Relaxed surfaces of Cs4TlNb7Zr7O42Ti4 (P1)

Miller indices refer to the conventional cell with roughly a = 10.6 Å, b = 11.6 Å, c = 9.5 Å, alpha = 90.0°, beta = 80.2°, gamma = 100.5°. A slab's termination, or an adsorbate's site, needn't be the most stable one. Unless it was free, the lattice is the bulk crystal's, which may come from another functional.

A (100) slab (8 Cs, 14 Nb, 84 O, 8 Ti, 2 Tl and 14 Zr atoms), relaxed in r2SCAN with the first 74 atoms held:
130
Lattice="9.5299 0 0 -0.0077 11.6126 0 0 0 35.6255" pbc="T T F"
Zr 4.526 0.949 12.386
Zr 4.527 4.824 12.407
Zr 4.579 8.702 12.418
O 9.011 8.684 12.542
O 8.956 1.003 12.629
O 8.961 4.76 12.641
O 4.181 2.883 13.028
O 4.227 6.756 12.958
O 4.239 10.641 12.99
Nb 8.653 2.885 13.116
Zr 8.685 10.617 13.132
Zr 8.698 6.751 13.174
O 2.383 0.917 13.497
O 2.391 4.856 13.504
O 2.427 8.704 13.466
O 7.036 2.874 13.925
Ti 2.263 6.767 14.006
Ti 2.24 10.621 14.019
Zr 2.218 2.894 14.123
O 7.004 6.767 14.11
O 7.05 10.651 14.183
O 5.21 0.978 14.551
O 0.261 2.833 14.631
O 5.191 4.794 14.557
O 0.573 6.834 14.634
O 5.176 8.699 14.64
O 0.538 10.602 14.636
Nb 5.315 2.892 15.14
Nb 5.335 6.742 15.145
Nb 5.31 10.631 15.127
O 3.345 6.773 15.448
O 3.305 10.659 15.476
O 3.462 2.829 15.682
Cs 8.485 0.859 16.74
O 6.114 2.863 16.714
O 5.906 6.638 16.797
O 5.822 10.755 16.801
Cs 1.535 8.439 17.328
Cs 3.87 1.156 18.298
Tl 6.876 4.676 18.56
O 9.034 2.906 18.873
O 9.037 6.707 18.889
Cs 6.456 8.669 18.906
O 8.943 10.437 18.873
O 2.009 10.588 19.971
O 2.087 2.824 20.221
O 2.085 6.715 20.204
Nb 0.098 2.825 20.519
Nb 0.103 6.694 20.537
Nb 0.092 10.553 20.488
O 5.074 10.589 20.935
O 4.862 2.852 21.003
O 4.886 6.681 21.01
O 0.258 0.905 21.064
O 0.282 4.766 21.146
O 0.283 8.616 21.092
O 7.916 2.869 21.496
O 7.897 6.701 21.477
Ti 3.182 2.865 21.648
Ti 3.193 6.683 21.613
Zr 3.204 10.561 21.55
O 8.003 10.55 21.591
O 3.016 0.959 22.163
O 2.987 4.774 22.214
O 3.026 8.567 22.165
Zr 6.259 2.831 22.494
Zr 6.26 6.706 22.515
Zr 6.312 10.583 22.525
O 1.159 2.885 22.737
O 1.164 6.642 22.749
O 1.214 10.566 22.65
O 5.98 0.91 23.098
O 5.914 4.765 23.135
O 5.96 8.638 23.066
Cs 1.994 10.864 8.438
O 7.345 1.11 8.762
O 7.233 4.679 8.794
O 7.128 8.599 8.772
Cs 4.833 6.74 8.937
Tl 5.409 2.711 9.045
O 0.27 8.816 9.874
O 0.372 0.939 10.112
O 0.36 4.782 10.1
Nb 7.876 8.678 10.338
Nb 7.925 0.939 10.413
Nb 7.937 4.814 10.404
O 3.328 8.709 10.803
O 3.12 0.958 10.887
O 3.159 4.803 10.888
O 8.071 6.729 10.933
O 8.085 2.884 11.039
O 7.999 10.66 10.965
O 6.119 1.085 11.27
O 6.143 4.789 11.319
Ti 1.467 4.797 11.514
Zr 1.457 8.667 11.461
O 6.255 8.652 11.459
Ti 1.453 0.988 11.576
O 1.284 6.676 12.036
O 1.275 10.695 12.042
O 1.262 2.888 12.1
Nb 0.862 4.767 23.245
Zr 0.914 0.887 23.265
Zr 0.925 8.633 23.311
O 4.119 2.796 23.597
O 4.123 6.735 23.598
O 4.163 10.584 23.558
O 8.775 4.742 24.023
Ti 4.011 0.894 24.124
Ti 4.031 8.636 24.109
O 8.788 8.659 24.25
O 8.817 0.942 24.291
Zr 3.97 4.771 24.25
O 6.929 2.851 24.648
O 6.942 6.687 24.664
O 6.923 10.593 24.702
O 2.298 0.859 24.767
O 1.997 4.701 24.759
O 2.336 8.733 24.759
Nb 7.069 0.907 25.261
Nb 7.043 4.776 25.29
Nb 7.101 8.644 25.283
O 5.044 0.862 25.583
O 5.066 8.673 25.562
O 5.179 4.762 25.797
O 7.929 4.698 26.775
O 7.667 1.003 26.884
Cs 0.567 2.787 26.857
O 7.625 8.664 26.913
Cs 3.364 10.414 27.169

A (100) slab (8 Cs, 14 Nb, 84 O, 8 Ti, 2 Tl and 14 Zr atoms), relaxed in r2SCAN with the first 90 atoms held:
130
Lattice="9.5299 0 0 -0.0077 11.6126 0 0 0 37.5659" pbc="T T F"
Zr 1.471 8.68 12.412
Ti 1.449 0.983 12.511
Ti 1.46 4.801 12.475
O 6.27 8.669 12.453
O 1.293 6.685 13.027
O 1.275 10.69 13.026
O 1.254 2.892 13.077
Zr 4.526 0.949 13.356
Zr 4.527 4.824 13.377
Zr 4.579 8.702 13.388
O 9.011 8.684 13.512
O 8.956 1.003 13.599
O 8.961 4.76 13.611
O 4.227 6.756 13.929
O 4.181 2.883 13.998
O 4.239 10.641 13.96
Nb 8.653 2.885 14.086
Zr 8.698 6.751 14.144
Zr 8.685 10.617 14.102
O 2.427 8.704 14.436
O 2.383 0.917 14.467
O 2.391 4.856 14.474
O 7.036 2.874 14.896
Ti 2.263 6.767 14.977
Ti 2.24 10.621 14.99
Zr 2.218 2.894 15.093
O 7.004 6.767 15.081
O 7.05 10.651 15.153
O 5.21 0.978 15.521
O 5.191 4.794 15.527
O 0.261 2.833 15.601
O 0.573 6.834 15.604
O 5.176 8.699 15.61
O 0.538 10.602 15.606
Nb 5.315 2.892 16.11
Nb 5.335 6.742 16.115
Nb 5.31 10.631 16.097
O 3.345 6.773 16.418
O 3.305 10.659 16.446
O 3.462 2.829 16.652
Cs 8.485 0.859 17.711
O 6.114 2.863 17.684
O 5.906 6.638 17.768
O 5.822 10.755 17.772
Cs 1.535 8.439 18.298
Cs 3.87 1.156 19.268
Tl 6.876 4.676 19.531
O 9.034 2.906 19.843
O 8.943 10.437 19.843
O 9.037 6.707 19.86
Cs 6.456 8.669 19.876
O 2.009 10.588 20.941
O 2.087 2.824 21.191
O 2.085 6.715 21.174
Nb 0.098 2.825 21.489
Nb 0.103 6.694 21.507
Nb 0.092 10.553 21.458
O 5.074 10.589 21.905
O 0.258 0.905 22.034
O 4.862 2.852 21.973
O 4.886 6.681 21.98
O 0.282 4.766 22.116
O 0.283 8.616 22.062
O 7.897 6.701 22.447
O 7.916 2.869 22.466
Zr 3.204 10.561 22.52
Ti 3.182 2.865 22.619
Ti 3.193 6.683 22.583
O 8.003 10.55 22.561
O 3.016 0.959 23.134
O 3.026 8.567 23.135
O 2.987 4.774 23.184
Zr 6.259 2.831 23.464
Zr 6.26 6.706 23.485
Zr 6.312 10.583 23.496
O 1.214 10.566 23.62
O 1.159 2.885 23.707
O 1.164 6.642 23.719
O 5.96 8.638 24.036
O 5.98 0.91 24.068
O 5.914 4.765 24.106
Zr 0.896 0.886 24.21
Nb 0.856 4.767 24.194
Zr 0.901 8.633 24.252
O 4.16 10.585 24.544
O 4.116 2.799 24.575
O 4.124 6.737 24.582
O 8.769 4.755 25.004
Ti 3.981 0.89 25.097
Ti 3.996 8.648 25.084
Cs 9.454 6.723 8.626
O 7.31 1.099 9.712
O 7.373 4.923 9.721
O 7.207 8.452 9.742
Cs 4.808 6.741 9.953
Tl 5.03 2.271 10.126
O 0.25 8.601 10.844
O 0.362 4.854 11.047
O 0.355 0.992 11.078
Nb 7.944 0.952 11.338
Nb 7.898 4.817 11.399
Nb 7.875 8.689 11.352
O 3.345 8.62 11.796
O 3.143 1.042 11.868
O 3.151 4.8 11.853
O 8.025 10.652 11.898
O 8.075 2.895 11.993
O 8.046 6.716 11.965
O 6.105 1.077 12.206
O 6.099 4.784 12.223
Zr 3.958 4.782 25.205
O 8.73 8.648 25.152
O 8.809 0.964 25.267
O 6.938 2.856 25.576
O 6.934 6.65 25.649
O 2.272 0.938 25.698
O 1.99 4.688 25.712
O 2.297 8.665 25.679
O 6.91 10.606 25.683
Nb 7.049 0.884 26.19
Nb 7.052 4.758 26.225
Nb 7.074 8.626 26.261
O 5.056 1.013 26.543
O 5.089 8.619 26.499
O 5.171 4.673 26.772
Cs 0.618 2.624 27.705
O 7.816 4.533 27.783
O 7.576 1.099 27.853
O 7.648 8.61 27.871
Cs 5.553 2.792 29.045
